Relaxed structures from a DFT study of an adlayer of NH on Co/Si-terminated CoSi(100)

They can include metastable forms and reference structures, such as a clean host or a free molecule. Learned potentials proposed many of the starting structures, and made any amorphous part.

A slab (Co48H6N6Si48), relaxed in rev-vdW-DF2 with the first 48 atoms held:
108
Lattice="12.4992 0 0 -3.1248 9.3744 0 0 0 25" pbc="T T F"
Co 0 2.219 6
Co 6.25 2.219 6
Co 3.125 5.344 6
Co 9.374 5.344 6
Co 0 8.469 6
Co 6.25 8.469 6
Si 0.983 0 6.055
Si 7.232 0 6.055
Si 4.107 3.125 6.055
Si 10.357 3.125 6.055
Si 0.983 6.25 6.055
Si 7.232 6.25 6.055
Si 4.687 0.58 6.874
Si 10.937 0.58 6.874
Co 2.468 1.562 6.929
Co 8.718 1.562 6.929
Si 1.562 3.704 6.874
Si 7.812 3.704 6.874
Co -0.657 4.687 6.929
Co 5.593 4.687 6.929
Si -1.562 6.829 6.874
Si 4.687 6.829 6.874
Co 2.468 7.812 6.929
Co 8.718 7.812 6.929
Co 4.687 2.468 8.21
Co 10.937 2.468 8.21
Co 1.562 5.593 8.21
Co 7.812 5.593 8.21
Co -1.562 8.718 8.21
Co 4.687 8.718 8.21
Si 0.58 1.562 8.264
Si 6.829 1.562 8.264
Si 3.704 4.687 8.264
Si 9.954 4.687 8.264
Si 0.58 7.812 8.264
Si 6.829 7.812 8.264
Co 5.344 0 9.139
Co 11.594 0 9.139
Si 3.125 0.983 9.084
Si 9.374 0.983 9.084
Co 2.219 3.125 9.139
Co 8.469 3.125 9.139
Si 0 4.107 9.084
Si 6.25 4.107 9.084
Co -0.906 6.25 9.139
Co 5.344 6.25 9.139
Si 3.125 7.232 9.084
Si 9.374 7.232 9.084
Co 0.02 2.243 10.409
Co 6.247 2.24 10.42
Co 3.142 5.341 10.393
Co 9.391 5.371 10.38
Co -0.013 8.486 10.415
Co 6.268 8.464 10.408
Si 0.962 0.002 10.538
Si 7.243 0.006 10.46
Si 4.088 3.127 10.549
Si 10.37 3.163 10.471
Si 0.984 6.248 10.492
Si 7.235 6.256 10.523
Si 4.669 0.562 11.281
Si 10.912 0.599 11.283
Co 8.728 1.577 11.253
Si 1.568 3.719 11.286
Si 7.829 3.72 11.266
Si -1.605 6.827 11.312
Si 4.677 6.813 11.304
Co 2.514 7.794 11.267
Co 2.411 1.539 11.444
Co -0.69 4.719 11.376
Co 5.583 4.675 11.417
Co 8.688 7.82 11.443
Co 10.967 2.505 12.559
Co 7.907 5.545 12.633
Co 1.683 5.634 12.601
Co 4.734 8.765 12.576
Si 6.913 1.577 12.748
Co 4.719 2.346 12.654
Si 0.744 7.853 12.734
Co -1.473 8.666 12.698
Si 6.763 7.842 12.866
Si 0.514 1.575 12.953
Si 3.78 4.631 13.005
Si 10.035 4.64 13.061
Co 8.41 3.124 13.416
Co -0.793 6.426 13.448
Co 2.344 9.332 13.402
Co 11.36 0.181 13.495
Si 9.326 1.084 13.473
Co 2.09 3.269 13.464
Si 6.352 4.027 13.546
Si 0.083 4.176 13.509
Co 5.253 6.35 13.492
Si 3.185 7.256 13.503
Si 2.913 0.957 13.652
Si 9.082 7.202 13.651
N -1.897 7.651 14.343
N 4.446 1.177 14.39
N 1.566 1.718 14.512
N 4.966 4.697 14.483
N -1.252 4.851 14.486
N 7.738 7.987 14.485
H 4.687 1.62 15.278
H -1.729 7.994 15.291
H 7.345 8.013 15.429
H 1.228 1.826 15.471
H 4.732 4.735 15.48
H -1.458 4.907 15.487

A slab (Co48H6N6Si48), relaxed in rev-vdW-DF2 with the first 48 atoms held:
108
Lattice="12.4992 0 0 -3.1248 9.3744 0 0 0 25" pbc="T T F"
Co 0 2.219 6
Co 6.25 2.219 6
Co 3.125 5.344 6
Co 9.374 5.344 6
Co 0 8.469 6
Co 6.25 8.469 6
Si 0.983 0 6.055
Si 7.232 0 6.055
Si 4.107 3.125 6.055
Si 10.357 3.125 6.055
Si 0.983 6.25 6.055
Si 7.232 6.25 6.055
Si 4.687 0.58 6.874
Si 10.937 0.58 6.874
Co 2.468 1.562 6.929
Co 8.718 1.562 6.929
Si 1.562 3.704 6.874
Si 7.812 3.704 6.874
Co -0.657 4.687 6.929
Co 5.593 4.687 6.929
Si -1.562 6.829 6.874
Si 4.687 6.829 6.874
Co 2.468 7.812 6.929
Co 8.718 7.812 6.929
Co 4.687 2.468 8.21
Co 10.937 2.468 8.21
Co 1.562 5.593 8.21
Co 7.812 5.593 8.21
Co -1.562 8.718 8.21
Co 4.687 8.718 8.21
Si 0.58 1.562 8.264
Si 6.829 1.562 8.264
Si 3.704 4.687 8.264
Si 9.954 4.687 8.264
Si 0.58 7.812 8.264
Si 6.829 7.812 8.264
Co 5.344 0 9.139
Co 11.594 0 9.139
Si 3.125 0.983 9.084
Si 9.374 0.983 9.084
Co 2.219 3.125 9.139
Co 8.469 3.125 9.139
Si 0 4.107 9.084
Si 6.25 4.107 9.084
Co -0.906 6.25 9.139
Co 5.344 6.25 9.139
Si 3.125 7.232 9.084
Si 9.374 7.232 9.084
Co 0.005 2.225 10.411
Co 6.231 2.198 10.426
Co 3.116 5.367 10.426
Co 9.401 5.351 10.402
Co 0.022 8.493 10.406
Co 6.243 8.472 10.417
Si 0.985 0.025 10.498
Si 4.086 3.109 10.511
Si 10.364 3.135 10.481
Si 0.984 6.277 10.511
Si 7.238 6.278 10.454
Si 4.094 9.341 10.556
Si -1.565 6.865 11.239
Si 4.654 0.588 11.306
Si 10.914 0.585 11.309
Co 8.745 1.528 11.305
Si 1.527 3.734 11.28
Si 7.802 3.678 11.265
Co 5.607 4.641 11.284
Co -0.633 4.703 11.308
Si 4.699 6.815 11.305
Co 2.421 1.587 11.424
Co 8.719 7.836 11.355
Co 2.457 7.809 11.454
Co 7.823 5.571 12.496
Co 10.955 2.522 12.632
Co -1.517 8.732 12.623
Co 4.755 2.474 12.702
Si 3.825 4.709 12.737
Co 1.605 5.601 12.71
Si 6.969 1.582 12.783
Si 9.895 4.745 12.766
Co 4.82 8.624 12.766
Si 0.508 1.596 12.895
Si 6.97 7.742 12.909
Si 0.549 7.841 12.97
Co 5.403 0.178 13.428
Co 8.446 3.128 13.414
Co 2.196 3.343 13.424
Co 5.449 6.14 13.42
Co -1.048 6.3 13.351
Co 11.445 0.138 13.521
Si 6.363 4.067 13.505
Si -0.347 4.186 13.535
Si 9.454 7.208 13.511
Si 2.857 1 13.627
Si 9.385 1.055 13.553
Si 2.943 7.202 13.646
N 4.377 1.448 14.34
N 1.153 4.592 14.344
N 1.532 1.832 14.446
N 4.463 7.387 14.421
N 8.074 7.831 14.454
N 1.639 8.059 14.485
H 4.569 1.81 15.278
H 1.294 4.92 15.302
H 4.663 7.787 15.338
H 1.18 1.941 15.402
H 7.81 7.75 15.439
H 1.327 8.217 15.447

A slab (Co48H6N6Si48), relaxed in rev-vdW-DF2 with the first 48 atoms held:
108
Lattice="12.4992 0 0 -3.1248 9.3744 0 0 0 25" pbc="T T F"
Co 0 2.219 6
Co 6.25 2.219 6
Co 3.125 5.344 6
Co 9.374 5.344 6
Co 0 8.469 6
Co 6.25 8.469 6
Si 0.983 0 6.055
Si 7.232 0 6.055
Si 4.107 3.125 6.055
Si 10.357 3.125 6.055
Si 0.983 6.25 6.055
Si 7.232 6.25 6.055
Si 4.687 0.58 6.874
Si 10.937 0.58 6.874
Co 2.468 1.562 6.929
Co 8.718 1.562 6.929
Si 1.562 3.704 6.874
Si 7.812 3.704 6.874
Co -0.657 4.687 6.929
Co 5.593 4.687 6.929
Si -1.562 6.829 6.874
Si 4.687 6.829 6.874
Co 2.468 7.812 6.929
Co 8.718 7.812 6.929
Co 4.687 2.468 8.21
Co 10.937 2.468 8.21
Co 1.562 5.593 8.21
Co 7.812 5.593 8.21
Co -1.562 8.718 8.21
Co 4.687 8.718 8.21
Si 0.58 1.562 8.264
Si 6.829 1.562 8.264
Si 3.704 4.687 8.264
Si 9.954 4.687 8.264
Si 0.58 7.812 8.264
Si 6.829 7.812 8.264
Co 5.344 0 9.139
Co 11.594 0 9.139
Si 3.125 0.983 9.084
Si 9.374 0.983 9.084
Co 2.219 3.125 9.139
Co 8.469 3.125 9.139
Si 0 4.107 9.084
Si 6.25 4.107 9.084
Co -0.906 6.25 9.139
Co 5.344 6.25 9.139
Si 3.125 7.232 9.084
Si 9.374 7.232 9.084
Co 0.008 2.224 10.41
Co 6.231 2.208 10.411
Co 3.13 5.352 10.402
Co 9.396 5.355 10.394
Co 0.03 8.502 10.407
Co 6.259 8.494 10.41
Si 0.992 0.027 10.509
Si 4.089 3.094 10.535
Si 10.351 3.127 10.481
Si 0.994 6.289 10.47
Si 7.237 6.275 10.452
Si 4.1 9.362 10.557
Si 4.662 0.611 11.317
Si 10.934 0.593 11.296
Si 1.54 3.73 11.281
Si 7.787 3.679 11.283
Co 5.581 4.638 11.3
Co -0.656 4.697 11.269
Si -1.552 6.843 11.259
Si 4.686 6.797 11.286
Co 8.733 7.826 11.348
Co 8.696 1.542 11.404
Co 2.438 1.584 11.448
Co 2.458 7.834 11.424
Co 7.85 5.58 12.489
Co 10.949 2.523 12.606
Co 1.58 5.638 12.572
Co -1.514 8.695 12.622
Co 4.822 8.568 12.692
Co 4.792 2.487 12.779
Si 3.734 4.707 12.78
Si 9.968 4.721 12.763
Si 0.497 1.637 12.904
Si 6.976 7.747 12.883
Si 0.545 7.785 12.937
Si 7.007 1.548 12.976
Co 5.37 0.175 13.439
Co -0.99 6.226 13.413
Co 5.427 6.173 13.402
Co 11.508 0.098 13.492
Co 2.061 3.344 13.48
Co 8.422 3.292 13.497
Si 6.32 4.141 13.498
Si -0.038 4.189 13.457
Si 9.483 7.172 13.506
Si 9.488 1.002 13.576
Si 2.942 7.164 13.611
Si 2.8 0.975 13.656
N 4.324 1.422 14.358
N 4.45 7.423 14.396
N 8.087 7.788 14.43
N 1.639 8.032 14.444
N 8.099 1.641 14.505
N 1.487 1.792 14.495
H 4.481 1.746 15.316
H 4.634 7.812 15.321
H 1.111 1.844 15.444
H 7.792 7.688 15.404
H 1.308 8.111 15.41
H 7.85 1.669 15.496

A slab (Co48H6N6Si48), relaxed in rev-vdW-DF2 with the first 48 atoms held:
108
Lattice="12.4992 0 0 -3.1248 9.3744 0 0 0 25" pbc="T T F"
Co 0 2.219 6
Co 6.25 2.219 6
Co 3.125 5.344 6
Co 9.374 5.344 6
Co 0 8.469 6
Co 6.25 8.469 6
Si 0.983 0 6.055
Si 7.232 0 6.055
Si 4.107 3.125 6.055
Si 10.357 3.125 6.055
Si 0.983 6.25 6.055
Si 7.232 6.25 6.055
Si 4.687 0.58 6.874
Si 10.937 0.58 6.874
Co 2.468 1.562 6.929
Co 8.718 1.562 6.929
Si 1.562 3.704 6.874
Si 7.812 3.704 6.874
Co -0.657 4.687 6.929
Co 5.593 4.687 6.929
Si -1.562 6.829 6.874
Si 4.687 6.829 6.874
Co 2.468 7.812 6.929
Co 8.718 7.812 6.929
Co 4.687 2.468 8.21
Co 10.937 2.468 8.21
Co 1.562 5.593 8.21
Co 7.812 5.593 8.21
Co -1.562 8.718 8.21
Co 4.687 8.718 8.21
Si 0.58 1.562 8.264
Si 6.829 1.562 8.264
Si 3.704 4.687 8.264
Si 9.954 4.687 8.264
Si 0.58 7.812 8.264
Si 6.829 7.812 8.264
Co 5.344 0 9.139
Co 11.594 0 9.139
Si 3.125 0.983 9.084
Si 9.374 0.983 9.084
Co 2.219 3.125 9.139
Co 8.469 3.125 9.139
Si 0 4.107 9.084
Si 6.25 4.107 9.084
Co -0.906 6.25 9.139
Co 5.344 6.25 9.139
Si 3.125 7.232 9.084
Si 9.374 7.232 9.084
Co 6.253 2.218 10.424
Co 0.04 2.253 10.403
Co 3.132 5.337 10.407
Co 9.355 5.355 10.394
Co 0.01 8.514 10.449
Co 6.274 8.464 10.396
Si 0.969 0.021 10.53
Si 4.097 3.113 10.508
Si 10.374 3.153 10.481
Si 7.225 6.236 10.541
Si 0.974 6.259 10.479
Si 4.123 9.369 10.455
Co 8.757 1.554 11.234
Si 4.714 0.574 11.343
Si 10.946 0.594 11.272
Si 1.57 3.719 11.307
Si 7.825 3.722 11.271
Si -1.627 6.802 11.289
Si 4.682 6.819 11.268
Co 2.488 7.804 11.287
Co -0.689 4.698 11.374
Co 5.628 4.654 11.356
Co 8.639 7.795 11.433
Co 2.448 1.542 11.458
Co 4.697 2.468 12.641
Co 11.056 2.482 12.562
Co 1.633 5.699 12.592
Co -1.554 8.612 12.6
Co 4.775 8.733 12.56
Si 6.927 1.515 12.714
Si 3.738 4.743 12.748
Co 7.85 5.514 12.773
Si 0.706 7.844 12.847
Si 6.797 7.888 12.905
Si 0.665 1.565 13.039
Si 10.065 4.625 13.071
Co 8.482 3.054 13.325
Si 9.405 1.048 13.428
Co 5.306 6.306 13.427
Co -0.843 6.379 13.427
Co 11.464 0.194 13.474
Co 2.197 3.319 13.486
Si 6.327 3.761 13.488
Si 0.13 4.155 13.51
Si 3.263 7.213 13.492
Co 2.46 9.344 13.458
Si 9.137 7.204 13.626
Si 3.191 1.111 13.656
N -1.867 7.658 14.344
N 0.79 9.011 14.324
N 6.485 5.218 14.406
N 1.764 1.677 14.545
N -1.219 4.797 14.496
N 7.805 8.014 14.468
H 6.914 5.336 15.325
H -1.69 8.075 15.261
H 0.72 8.635 15.273
H 7.445 8.088 15.421
H 1.502 1.784 15.527
H -1.401 4.868 15.502

A slab (Co48H8N8Si48), relaxed in rev-vdW-DF2 with the first 48 atoms held:
112
Lattice="12.4992 0 0 -3.1248 9.3744 0 0 0 25" pbc="T T F"
Co 0 2.219 6
Co 6.25 2.219 6
Co 3.125 5.344 6
Co 9.374 5.344 6
Co 0 8.469 6
Co 6.25 8.469 6
Si 0.983 0 6.055
Si 7.232 0 6.055
Si 4.107 3.125 6.055
Si 10.357 3.125 6.055
Si 0.983 6.25 6.055
Si 7.232 6.25 6.055
Si 4.687 0.58 6.874
Si 10.937 0.58 6.874
Co 2.468 1.562 6.929
Co 8.718 1.562 6.929
Si 1.562 3.704 6.874
Si 7.812 3.704 6.874
Co -0.657 4.687 6.929
Co 5.593 4.687 6.929
Si -1.562 6.829 6.874
Si 4.687 6.829 6.874
Co 2.468 7.812 6.929
Co 8.718 7.812 6.929
Co 4.687 2.468 8.21
Co 10.937 2.468 8.21
Co 1.562 5.593 8.21
Co 7.812 5.593 8.21
Co -1.562 8.718 8.21
Co 4.687 8.718 8.21
Si 0.58 1.562 8.264
Si 6.829 1.562 8.264
Si 3.704 4.687 8.264
Si 9.954 4.687 8.264
Si 0.58 7.812 8.264
Si 6.829 7.812 8.264
Co 5.344 0 9.139
Co 11.594 0 9.139
Si 3.125 0.983 9.084
Si 9.374 0.983 9.084
Co 2.219 3.125 9.139
Co 8.469 3.125 9.139
Si 0 4.107 9.084
Si 6.25 4.107 9.084
Co -0.906 6.25 9.139
Co 5.344 6.25 9.139
Si 3.125 7.232 9.084
Si 9.374 7.232 9.084
Si 7.246 0.021 10.446
Co 0.03 2.233 10.4
Co 6.245 2.246 10.41
Co 3.141 5.328 10.406
Co 9.361 5.371 10.406
Co -0.017 8.495 10.413
Co 6.277 8.471 10.403
Si 0.968 0.016 10.537
Si 10.363 3.151 10.465
Si 7.221 6.242 10.545
Si 0.985 6.254 10.459
Si 4.101 3.113 10.562
Co 2.493 7.812 11.246
Si 4.685 0.582 11.28
Si 10.934 0.582 11.266
Co 8.691 1.587 11.338
Si 1.562 3.712 11.284
Si 7.788 3.714 11.296
Si -1.601 6.841 11.29
Si 4.67 6.817 11.276
Co -0.674 4.712 11.35
Co 2.463 1.553 11.462
Co 5.571 4.667 11.477
Co 8.681 7.794 11.452
Co 10.981 2.479 12.535
Co 4.72 8.72 12.521
Co 1.596 5.655 12.573
Co 7.938 5.519 12.738
Si 0.705 7.86 12.69
Co -1.501 8.673 12.703
Co 4.801 2.348 12.758
Si 6.96 1.505 12.895
Si 0.52 1.591 12.94
Si 3.62 4.724 12.896
Si 10.123 4.697 12.903
Si 6.752 7.825 12.917
Co 8.542 3.255 13.448
Co -0.809 6.418 13.438
Co 2.289 9.322 13.404
Co 11.414 0.147 13.467
Si 9.422 1.024 13.48
Co 2.063 3.265 13.476
Si 0.072 4.164 13.508
Co 5.137 6.401 13.488
Si 3.098 7.28 13.478
Si 2.887 0.945 13.663
Si 5.952 4.083 13.673
Si 9.109 7.242 13.656
N 4.411 1.17 14.416
N 8.055 1.669 14.433
N 7.474 4.494 14.377
N -1.295 4.82 14.447
N -1.874 7.657 14.365
N 1.555 1.718 14.527
N 4.606 4.854 14.515
N 7.755 7.98 14.519
H 4.608 1.552 15.341
H 7.643 4.832 15.326
H -1.683 8.011 15.304
H 7.788 1.683 15.422
H -1.554 4.852 15.438
H 1.187 1.798 15.477
H 4.222 4.935 15.459
H 7.385 8.067 15.467

A slab (Co48H8N8Si48), relaxed in rev-vdW-DF2 with the first 48 atoms held:
112
Lattice="12.4992 0 0 -3.1248 9.3744 0 0 0 25" pbc="T T F"
Co 0 2.219 6
Co 6.25 2.219 6
Co 3.125 5.344 6
Co 9.374 5.344 6
Co 0 8.469 6
Co 6.25 8.469 6
Si 0.983 0 6.055
Si 7.232 0 6.055
Si 4.107 3.125 6.055
Si 10.357 3.125 6.055
Si 0.983 6.25 6.055
Si 7.232 6.25 6.055
Si 4.687 0.58 6.874
Si 10.937 0.58 6.874
Co 2.468 1.562 6.929
Co 8.718 1.562 6.929
Si 1.562 3.704 6.874
Si 7.812 3.704 6.874
Co -0.657 4.687 6.929
Co 5.593 4.687 6.929
Si -1.562 6.829 6.874
Si 4.687 6.829 6.874
Co 2.468 7.812 6.929
Co 8.718 7.812 6.929
Co 4.687 2.468 8.21
Co 10.937 2.468 8.21
Co 1.562 5.593 8.21
Co 7.812 5.593 8.21
Co -1.562 8.718 8.21
Co 4.687 8.718 8.21
Si 0.58 1.562 8.264
Si 6.829 1.562 8.264
Si 3.704 4.687 8.264
Si 9.954 4.687 8.264
Si 0.58 7.812 8.264
Si 6.829 7.812 8.264
Co 5.344 0 9.139
Co 11.594 0 9.139
Si 3.125 0.983 9.084
Si 9.374 0.983 9.084
Co 2.219 3.125 9.139
Co 8.469 3.125 9.139
Si 0 4.107 9.084
Si 6.25 4.107 9.084
Co -0.906 6.25 9.139
Co 5.344 6.25 9.139
Si 3.125 7.232 9.084
Si 9.374 7.232 9.084
Co 0.016 2.219 10.406
Co 6.237 2.221 10.419
Co 3.119 5.368 10.429
Co 9.372 5.353 10.41
Co 0.018 8.487 10.403
Co 6.238 8.47 10.418
Si 0.989 0.022 10.49
Si 4.093 3.126 10.505
Si 10.37 3.13 10.459
Si 0.991 6.271 10.511
Si 7.214 6.253 10.516
Si 4.096 9.356 10.531
Si -1.564 6.862 11.235
Si 4.655 0.584 11.286
Si 10.929 0.568 11.301
Co 8.763 1.527 11.303
Si 1.531 3.737 11.27
Si 7.794 3.667 11.265
Co -0.606 4.7 11.286
Si 4.667 6.855 11.291
Co 2.441 1.594 11.424
Co 5.55 4.672 11.41
Co 2.447 7.816 11.442
Co 8.713 7.806 11.378
Co 10.972 2.512 12.591
Co 7.827 5.461 12.614
Co -1.537 8.725 12.609
Si 6.977 1.597 12.748
Co 4.774 2.439 12.676
Si 9.96 4.744 12.666
Si 0.511 1.577 12.847
Co 1.613 5.594 12.754
Co 4.833 8.722 12.752
Si 3.736 4.687 12.854
Si 7.003 7.769 12.916
Si 0.521 7.85 12.942
Co 5.374 0.187 13.413
Co 8.568 3.087 13.406
Co 2.098 3.299 13.428
Co -1.044 6.284 13.351
Co 5.362 6.402 13.421
Co 11.477 0.123 13.523
Si 9.436 1.036 13.545
Si -0.367 4.166 13.537
Si 9.467 7.191 13.548
Si 2.838 0.989 13.623
Si 6.092 4.062 13.613
Si 2.898 7.27 13.634
N 4.351 1.458 14.334
N 1.494 1.786 14.45
N 7.584 4.318 14.412
N 1.111 4.578 14.379
N 4.741 4.882 14.434
N 4.404 7.691 14.38
N 8.077 7.823 14.481
N 1.576 8.081 14.48
H 4.539 1.781 15.287
H 7.82 4.782 15.29
H 1.233 4.878 15.348
H 4.592 8.024 15.328
H 1.117 1.878 15.398
H 4.405 5.006 15.394
H 1.256 8.249 15.437
H 7.808 7.801 15.467

A slab (Co48H8N8Si48), relaxed in rev-vdW-DF2 with the first 48 atoms held:
112
Lattice="12.4992 0 0 -3.1248 9.3744 0 0 0 25" pbc="T T F"
Co 0 2.219 6
Co 6.25 2.219 6
Co 3.125 5.344 6
Co 9.374 5.344 6
Co 0 8.469 6
Co 6.25 8.469 6
Si 0.983 0 6.055
Si 7.232 0 6.055
Si 4.107 3.125 6.055
Si 10.357 3.125 6.055
Si 0.983 6.25 6.055
Si 7.232 6.25 6.055
Si 4.687 0.58 6.874
Si 10.937 0.58 6.874
Co 2.468 1.562 6.929
Co 8.718 1.562 6.929
Si 1.562 3.704 6.874
Si 7.812 3.704 6.874
Co -0.657 4.687 6.929
Co 5.593 4.687 6.929
Si -1.562 6.829 6.874
Si 4.687 6.829 6.874
Co 2.468 7.812 6.929
Co 8.718 7.812 6.929
Co 4.687 2.468 8.21
Co 10.937 2.468 8.21
Co 1.562 5.593 8.21
Co 7.812 5.593 8.21
Co -1.562 8.718 8.21
Co 4.687 8.718 8.21
Si 0.58 1.562 8.264
Si 6.829 1.562 8.264
Si 3.704 4.687 8.264
Si 9.954 4.687 8.264
Si 0.58 7.812 8.264
Si 6.829 7.812 8.264
Co 5.344 0 9.139
Co 11.594 0 9.139
Si 3.125 0.983 9.084
Si 9.374 0.983 9.084
Co 2.219 3.125 9.139
Co 8.469 3.125 9.139
Si 0 4.107 9.084
Si 6.25 4.107 9.084
Co -0.906 6.25 9.139
Co 5.344 6.25 9.139
Si 3.125 7.232 9.084
Si 9.374 7.232 9.084
Co 0.017 2.236 10.406
Co 6.241 2.24 10.423
Co 3.147 5.361 10.38
Co 9.393 5.365 10.372
Co -0.012 8.483 10.417
Co 6.239 8.464 10.421
Si 0.969 0.002 10.528
Si 4.091 3.147 10.52
Si 10.368 3.162 10.465
Si 7.237 6.249 10.504
Si 0.992 6.254 10.486
Si 4.095 9.361 10.514
Si 4.644 0.595 11.265
Si 10.915 0.605 11.273
Co 8.726 1.551 11.27
Si 1.57 3.709 11.269
Si 7.837 3.708 11.258
Si -1.603 6.826 11.297
Si 4.662 6.815 11.306
Co 2.403 1.549 11.432
Co -0.681 4.721 11.369
Co 5.585 4.686 11.41
Co 2.477 7.806 11.394
Co 8.72 7.817 11.409
Co 10.959 2.505 12.549
Co 4.731 2.421 12.636
Co 7.919 5.535 12.601
Co 1.689 5.581 12.582
Si 6.94 1.597 12.748
Co -1.488 8.666 12.721
Co 4.753 8.71 12.729
Si 0.634 7.869 12.78
Si 6.848 7.88 12.753
Si 0.494 1.584 12.934
Si 3.813 4.638 13.018
Si 10.028 4.631 13.031
Co 5.379 0.158 13.392
Co 8.409 3.13 13.424
Co -0.86 6.386 13.447
Co 5.407 6.358 13.447
Co 11.359 0.18 13.501
Si 9.345 1.107 13.515
Co 2.075 3.286 13.468
Si 6.364 4.03 13.544
Si 0.058 4.157 13.496
Si 2.873 1.019 13.632
Si 2.912 7.181 13.619
Si 9.09 7.178 13.63
N 4.396 1.447 14.335
N -1.917 7.639 14.365
N 4.394 7.642 14.381
N 1.568 8.02 14.402
N 7.735 7.956 14.443
N 1.522 1.745 14.511
N -1.266 4.821 14.491
N 5.021 4.771 14.494
H 4.618 1.826 15.259
H -1.778 7.962 15.325
H 4.539 7.972 15.338
H 1.194 8.135 15.349
H 7.304 7.922 15.369
H 1.175 1.846 15.468
H -1.49 4.866 15.489
H 4.81 4.863 15.494

A slab (Co48H8N8Si48), relaxed in rev-vdW-DF2 with the first 48 atoms held:
112
Lattice="12.4992 0 0 -3.1248 9.3744 0 0 0 25" pbc="T T F"
Co 0 2.219 6
Co 6.25 2.219 6
Co 3.125 5.344 6
Co 9.374 5.344 6
Co 0 8.469 6
Co 6.25 8.469 6
Si 0.983 0 6.055
Si 7.232 0 6.055
Si 4.107 3.125 6.055
Si 10.357 3.125 6.055
Si 0.983 6.25 6.055
Si 7.232 6.25 6.055
Si 4.687 0.58 6.874
Si 10.937 0.58 6.874
Co 2.468 1.562 6.929
Co 8.718 1.562 6.929
Si 1.562 3.704 6.874
Si 7.812 3.704 6.874
Co -0.657 4.687 6.929
Co 5.593 4.687 6.929
Si -1.562 6.829 6.874
Si 4.687 6.829 6.874
Co 2.468 7.812 6.929
Co 8.718 7.812 6.929
Co 4.687 2.468 8.21
Co 10.937 2.468 8.21
Co 1.562 5.593 8.21
Co 7.812 5.593 8.21
Co -1.562 8.718 8.21
Co 4.687 8.718 8.21
Si 0.58 1.562 8.264
Si 6.829 1.562 8.264
Si 3.704 4.687 8.264
Si 9.954 4.687 8.264
Si 0.58 7.812 8.264
Si 6.829 7.812 8.264
Co 5.344 0 9.139
Co 11.594 0 9.139
Si 3.125 0.983 9.084
Si 9.374 0.983 9.084
Co 2.219 3.125 9.139
Co 8.469 3.125 9.139
Si 0 4.107 9.084
Si 6.25 4.107 9.084
Co -0.906 6.25 9.139
Co 5.344 6.25 9.139
Si 3.125 7.232 9.084
Si 9.374 7.232 9.084
Si 7.231 0.029 10.445
Co 0.03 2.228 10.4
Co 6.241 2.256 10.414
Co 3.147 5.343 10.4
Co 9.348 5.355 10.415
Co -0.015 8.501 10.41
Co 6.274 8.459 10.405
Si 0.985 0.014 10.535
Si 10.359 3.146 10.472
Si 0.982 6.266 10.456
Si 4.099 3.128 10.553
Si 7.216 6.228 10.552
Si 10.94 0.59 11.231
Si 4.661 0.596 11.289
Co 8.707 1.58 11.344
Si 1.556 3.705 11.272
Si 7.789 3.727 11.309
Si 4.676 6.818 11.264
Si -1.588 6.853 11.277
Co 2.422 7.831 11.335
Co -0.696 4.717 11.352
Co 8.746 7.786 11.354
Co 2.457 1.557 11.469
Co 5.58 4.669 11.471
Co 10.968 2.451 12.547
Co 1.585 5.603 12.535
Co 4.68 8.72 12.493
Co 4.818 2.401 12.75
Co 7.894 5.56 12.841
Si 6.762 7.88 12.768
Co -1.466 8.667 12.758
Si 6.996 1.541 12.859
Si 3.632 4.74 12.933
Si 10.083 4.681 12.876
Si 0.719 7.797 12.88
Si 0.506 1.591 12.958
Co 11.455 0.025 13.359
Co 5.408 0.125 13.447
Si 9.465 0.933 13.493
Co 8.54 3.22 13.46
Co 2.037 3.288 13.483
Si 0.031 4.154 13.495
Co -0.887 6.394 13.452
Co 5.215 6.423 13.476
Si 3.177 7.262 13.476
Si 9.058 7.312 13.587
Si 2.862 1.001 13.67
Si 5.976 4.113 13.682
N 4.381 1.381 14.394
N 8.091 1.593 14.421
N 7.497 4.45 14.425
N -1.345 4.794 14.441
N -1.925 7.639 14.398
N 1.811 7.908 14.432
N 1.531 1.756 14.544
N 4.638 4.884 14.528
H 4.551 1.712 15.345
H -1.786 7.987 15.348
H 7.82 1.585 15.41
H 7.668 4.78 15.376
H 10.881 4.817 15.428
H 1.542 7.923 15.421
H 1.166 1.835 15.495
H 4.263 4.977 15.474
